Relaxed structures: KLi2Sb

The outermost plane of Li on both faces of a (010) film of KLi2Sb was replaced by Na, Ag or In. The film has 16 atoms in its cell. They relaxed, at the in-plane lattice that an earlier step gave it.

A (010) film of KLi2Sb, about 14 Å thick (on the ordered crystal's own axes), relaxed in PBEsol:
16
Lattice="6.454 0 0 0 4.7438 0 0 0 26.2962" pbc="T T F"
Li 2.325 0 6.552
Sb 2.191 2.372 7.821
K 5.677 0 7.922
Li 2.575 0 9.269
Li 3.886 2.372 10.016
Sb 4.372 0 11.401
K 0.709 2.372 11.379
Li 3.901 2.372 12.794
Li 2.553 0 13.502
K 5.745 0 14.918
Sb 2.082 2.372 14.895
Li 2.568 0 16.28
Li 3.879 2.372 17.027
K 0.777 2.372 18.374
Sb 4.263 0 18.475
Li 4.129 2.372 19.744

A (010) film of KLi2Sb, about 14 Å thick (on the ordered crystal's own axes), relaxed in r2SCAN:
16
Lattice="6.454 0 0 0 4.7438 0 0 0 26.2962" pbc="T T F"
Li 2.333 0 6.435
Sb 2.22 2.372 7.717
K 5.671 0 7.817
Li 2.585 0 9.172
Li 3.878 2.372 9.963
K 0.718 2.372 11.348
Sb 4.335 0 11.364
Li 3.887 2.372 12.767
Li 2.566 0 13.529
K 5.736 0 14.948
Sb 2.119 2.372 14.933
Li 2.576 0 16.333
Li 3.869 2.372 17.125
K 0.783 2.372 18.479
Sb 4.234 0 18.579
Li 4.121 2.372 19.861

A (010) film of KLi2Sb, about 14 Å thick (on the ordered crystal's own axes), with Na for the outermost Li, relaxed in PBEsol:
16
Lattice="6.454 0 0 0 4.7438 0 0 0 26.2312" pbc="T T F"
Na 2.409 0 6.053
Sb 2.132 2.372 7.831
K 5.763 0 7.984
Li 2.611 0 9.152
Li 3.882 2.372 9.976
Sb 4.353 0 11.361
K 0.72 2.372 11.35
Li 3.9 2.372 12.755
Li 2.554 0 13.476
K 5.734 0 14.881
Sb 2.101 2.372 14.871
Li 2.572 0 16.256
Li 3.843 2.372 17.079
K 0.691 2.372 18.247
Sb 4.322 0 18.4
Na 4.045 2.372 20.178

A (010) film of KLi2Sb, about 14 Å thick (on the ordered crystal's own axes), with Na for the outermost Li, relaxed in r2SCAN:
16
Lattice="6.454 0 0 0 4.7438 0 0 0 26.2312" pbc="T T F"
Na 2.408 0 5.933
Sb 2.178 2.372 7.72
K 5.749 0 7.885
Li 2.619 0 9.055
Li 3.869 2.372 9.928
Sb 4.319 0 11.324
K 0.728 2.372 11.316
Li 3.888 2.372 12.731
Li 2.566 0 13.501
K 5.726 0 14.915
Sb 2.135 2.372 14.907
Li 2.585 0 16.303
Li 3.835 2.372 17.177
K 0.705 2.372 18.346
Sb 4.276 0 18.512
Na 4.046 2.372 20.298

A (010) film of KLi2Sb, about 14 Å thick (on the ordered crystal's own axes), with Ag for the outermost Li, relaxed in PBEsol:
16
Lattice="6.454 0 0 0 4.7438 0 0 0 26.2312" pbc="T T F"
Ag 2.293 0 6.77
K 5.563 0 7.592
Sb 2.087 2.372 7.881
Li 2.569 0 9.343
Li 3.975 2.372 9.964
Sb 4.394 0 11.378
K 0.704 2.372 11.36
Li 3.889 2.372 12.752
Li 2.565 0 13.479
K 5.75 0 14.871
Sb 2.06 2.372 14.853
Li 2.479 0 16.267
Li 3.885 2.372 16.888
Sb 4.367 0 18.351
K 0.891 2.372 18.639
Ag 4.161 2.372 19.461

A (010) film of KLi2Sb, about 14 Å thick (on the ordered crystal's own axes), with Ag for the outermost Li, relaxed in r2SCAN:
16
Lattice="6.454 0 0 0 4.7438 0 0 0 26.2312" pbc="T T F"
Ag 2.313 0 6.619
K 5.576 0 7.486
Sb 2.108 2.372 7.779
Li 2.582 0 9.228
Li 3.961 2.372 9.915
Sb 4.349 0 11.337
K 0.715 2.372 11.323
Li 3.879 2.372 12.726
Li 2.575 0 13.505
K 5.739 0 14.908
Sb 2.105 2.372 14.894
Li 2.493 0 16.316
Li 3.872 2.372 17.003
Sb 4.346 0 18.452
K 0.878 2.372 18.746
Ag 4.141 2.372 19.612

A (010) film of KLi2Sb, about 14 Å thick (on the ordered crystal's own axes), with In for the outermost Li, relaxed in PBEsol:
16
Lattice="6.454 0 0 0 4.7438 0 0 0 26.2312" pbc="T T F"
In 2.561 0 5.94
K 5.71 0 7.796
Sb 2.061 2.372 7.875
Li 2.535 0 9.237
Li 3.86 2.372 10.001
Sb 4.36 0 11.35
K 0.683 2.372 11.376
Li 3.894 2.372 12.762
Li 2.56 0 13.469
K 5.771 0 14.855
Sb 2.094 2.372 14.881
Li 2.594 0 16.23
Li 3.919 2.372 16.994
Sb 4.393 0 18.356
K 0.744 2.372 18.435
In 3.893 2.372 20.291

A (010) film of KLi2Sb, about 14 Å thick (on the ordered crystal's own axes), with In for the outermost Li, relaxed in r2SCAN:
16
Lattice="6.454 0 0 0 4.7438 0 0 0 26.2312" pbc="T T F"
In 2.544 0 5.788
K 5.698 0 7.671
Sb 2.096 2.372 7.774
Li 2.555 0 9.138
Li 3.859 2.372 9.952
Sb 4.326 0 11.317
K 0.696 2.372 11.337
Li 3.884 2.372 12.737
Li 2.57 0 13.494
K 5.758 0 14.894
Sb 2.128 2.372 14.914
Li 2.595 0 16.279
Li 3.899 2.372 17.093
Sb 4.358 0 18.457
K 0.756 2.372 18.56
In 3.91 2.372 20.443
